Relaxed point defects in Hf2Rh5In (Pbam)

Each is one defect in a periodic cell, named by the atoms that it adds and removes. Nearby atoms may have rearranged, and its site needn't be the most stable one. Unless it was free, the lattice is the bulk crystal's, which may come from another functional.

One interstitial H atom (HHf16In8Rh40), relaxed in r2SCAN with the lattice free:
65
Lattice="-5.5621 -0.0004 8.2403 -0.0014 -0.0035 -16.4817 -0.0035 -11.0502 8.2385" pbc="T T T"
Hf -1.028 -1.533 -12.359
Rh -2.481 -2.766 -10.316
Hf -1.723 -7.061 -8.254
Rh -1.166 -4.225 -8.26
Hf -1.054 -1.531 -8.263
Rh -3.935 -1.294 -8.255
Rh -0.291 -8.295 -6.195
Rh -2.778 -5.516 -6.196
Rh -2.484 -2.76 -6.193
Rh -5.249 -2.749 -6.193
Rh -1.609 -9.743 -4.127
Hf -1.722 -7.061 -4.134
Rh -4.394 -6.813 -4.134
Rh -1.158 -4.224 -4.134
Hf -3.829 -3.979 -4.132
Hf -1.067 -1.535 -4.124
Rh -3.933 -1.293 -4.13
In -2.767 -11.032 -2.063
Rh -3.072 -8.27 -2.072
Rh -0.291 -8.289 -2.074
In -5.559 -5.522 -2.075
Rh -2.775 -5.521 -2.072
Rh -2.478 -2.766 -2.074
Rh -5.26 -2.749 -2.071
Rh -1.608 -9.74 -0.009
Hf -4.501 -9.502 -0.013
Hf -1.721 -7.06 -0.012
Rh -4.393 -6.822 -0.017
Rh -1.158 -4.217 -0.016
Hf -3.83 -3.992 -0.028
Hf -1.036 -1.527 -0.027
Rh -3.936 -1.291 -0.014
Rh -5.556 -11.051 2.046
In -2.777 -11.042 2.045
Rh -3.071 -8.273 2.048
Rh -0.294 -8.287 2.048
In -5.56 -5.537 2.044
Rh -2.782 -5.518 2.047
Rh -5.317 -2.787 2.018
Rh -2.428 -2.78 2.03
H -3.881 -2 2.551
Rh -1.614 -9.744 4.107
Hf -4.5 -9.502 4.106
Hf -1.721 -7.06 4.107
Rh -4.393 -6.817 4.108
Rh -1.155 -4.217 4.11
Hf -3.826 -4.007 4.128
Rh -3.939 -1.261 4.145
Rh -5.552 -11.041 6.171
In -2.776 -11.042 6.169
Rh -3.072 -8.271 6.167
Rh -0.29 -8.285 6.166
In -5.56 -5.522 6.169
Rh -2.778 -5.519 6.164
Rh -5.259 -2.749 6.163
Rh -1.606 -9.738 8.217
Hf -4.501 -9.495 8.226
Rh -4.394 -6.815 8.228
Hf -3.831 -3.976 8.225
Rh -5.559 -11.037 10.287
In -2.747 -10.999 10.281
Rh -3.076 -8.261 10.288
In -5.559 -5.515 10.287
Hf -4.503 -9.486 12.35
Rh -5.554 -11.039 14.403
